Relaxed structures: ZnO/Cd0.0625Zn0.9375O on ZnO(10−10)

Each layer is strained to the substrate's lattice, and an alloy is one quasirandom cell.

Bulk Cd0.0625Zn0.9375O, strained in its (10-10) plane (1 Cd, 16 O and 15 Zn atoms), relaxed in r2SCAN+rVV10:
32
Lattice="10.428 0 0 0 6.456 0 0 -3.228 5.6796" pbc="T T T"
Zn 3.948 1.643 0.923
O 5.919 1.628 0.93
Zn 9.053 1.628 0.936
O 0.583 1.719 0.867
O 0.583 4.731 0.868
Zn 3.947 4.815 0.925
O 5.918 4.832 0.931
Zn 9.054 4.83 0.935
Cd 1.333 -0.003 1.907
O 3.508 0.001 1.905
Zn 6.491 0.002 1.898
O 8.483 0.001 1.905
Zn 1.281 3.224 1.885
O 3.268 3.228 1.893
Zn 6.505 3.23 1.919
O 8.469 3.229 1.927
Zn 3.95 0 3.818
O 5.92 0.001 3.79
Zn 9.051 0.002 3.799
O 0.687 3.225 3.768
Zn 3.869 3.227 3.778
O 5.844 3.229 3.776
Zn 9.128 3.23 3.783
O 0.58 -0.003 3.913
Zn 1.283 -1.617 4.737
O 3.27 -1.61 4.745
Zn 6.504 -1.63 4.729
O 8.468 -1.633 4.734
Zn 1.283 1.611 4.738
O 3.27 1.609 4.746
Zn 6.503 1.633 4.73
O 8.467 1.636 4.734

A superlattice of the two layers (2 Cd, 64 O and 62 Zn atoms), relaxed in r2SCAN:
128
Lattice="10.428 0 0 0 6.456 0 0 0 22.543" pbc="T T T"
Zn 3.897 1.612 0.913
O 5.871 1.612 0.909
Zn 9.11 1.609 0.918
Zn 3.897 4.844 0.913
O 5.871 4.844 0.909
Zn 9.11 4.848 0.918
O 0.657 1.597 0.96
O 0.657 4.858 0.96
O 3.266 3.228 1.846
Zn 6.505 3.228 1.844
O 8.48 3.228 1.848
Zn 1.297 0 1.895
O 3.273 0 1.855
Zn 6.503 0 1.851
O 8.475 0.001 1.861
Zn 1.288 3.228 1.857
O 0.654 0 3.743
Zn 3.902 0.001 3.722
O 5.875 0.001 3.718
Zn 9.108 0.001 3.725
O 0.658 3.228 3.722
Zn 3.899 3.229 3.714
O 5.874 3.229 3.712
Zn 9.11 3.229 3.717
Zn 1.293 1.617 4.654
O 3.269 1.616 4.653
Zn 6.505 1.616 4.654
O 8.479 1.618 4.654
Zn 1.293 4.839 4.654
O 3.269 4.842 4.653
Zn 6.505 4.841 4.654
O 8.479 4.841 4.654
O 0.656 1.608 6.509
Zn 3.901 1.612 6.519
O 5.875 1.613 6.519
Zn 9.109 1.615 6.52
O 0.656 4.849 6.509
Zn 3.901 4.848 6.519
O 5.875 4.846 6.519
Zn 9.109 4.844 6.52
Zn 1.289 0.001 7.445
Zn 1.297 3.229 7.412
O 8.475 3.23 7.45
O 3.267 0.002 7.461
Zn 6.506 0.001 7.461
O 8.481 0.002 7.458
O 3.273 3.23 7.45
Zn 6.503 3.23 7.453
O 0.666 0 9.311
Zn 3.891 0.001 9.33
O 5.866 0.001 9.325
Zn 9.116 0.001 9.325
O 0.655 3.228 9.253
Zn 3.894 3.229 9.318
O 5.866 3.229 9.318
Zn 9.112 3.229 9.316
Zn 1.287 1.639 10.21
O 8.472 1.617 10.249
Zn 1.287 4.818 10.211
O 8.472 4.842 10.25
O 3.27 1.618 10.276
Zn 6.503 1.617 10.252
O 3.27 4.84 10.277
Zn 6.503 4.841 10.252
O 0.587 1.739 12.024
O 0.587 4.714 12.025
Zn 3.95 1.641 12.126
O 5.922 1.626 12.135
Zn 9.058 1.633 12.13
Zn 3.95 4.815 12.127
O 5.922 4.832 12.135
Zn 9.058 4.823 12.13
O 3.491 0 13.099
Zn 6.501 0.001 13.095
O 8.497 0 13.095
Zn 1.287 3.226 13.072
O 3.271 3.228 13.091
Zn 6.506 3.229 13.116
O 8.472 3.228 13.124
Cd 1.313 6.454 13.064
Zn 9.061 0 14.993
O 0.692 3.225 14.957
Zn 3.873 3.226 14.972
O 5.85 3.227 14.972
Zn 9.134 3.228 14.976
Zn 3.95 6.455 15.004
O 5.922 6.455 14.983
O 0.594 6.453 15.092
Zn 1.289 1.611 15.934
O 3.274 1.608 15.933
Zn 6.508 1.63 15.921
O 8.474 1.632 15.925
Zn 1.288 4.838 15.933
O 3.274 4.846 15.933
Zn 6.508 4.824 15.92
O 8.474 4.823 15.925
O 0.596 1.515 17.751
Zn 3.946 1.59 17.79
O 5.918 1.607 17.798
Zn 9.064 1.601 17.802
O 5.918 4.848 17.798
O 0.596 4.935 17.75
Zn 3.946 4.864 17.79
Zn 9.064 4.854 17.802
O 3.272 6.455 18.749
Zn 6.506 0 18.769
Cd 1.317 3.225 18.843
O 3.493 3.227 18.771
Zn 6.501 3.228 18.762
O 8.496 3.227 18.777
Zn 1.287 6.452 18.757
O 8.471 6.455 18.782
O 0.679 -0.001 20.64
O 5.857 0 20.628
Zn 9.121 0 20.637
Zn 3.882 6.455 20.627
Zn 3.956 3.227 20.68
O 5.928 3.228 20.651
Zn 9.052 3.229 20.672
O 0.581 3.228 20.87
Zn 1.289 1.585 21.647
O 3.269 1.614 21.582
Zn 6.505 1.594 21.587
O 8.474 1.591 21.598
O 3.269 4.841 21.582
Zn 1.289 4.87 21.647
Zn 6.505 4.862 21.587
O 8.474 4.866 21.598
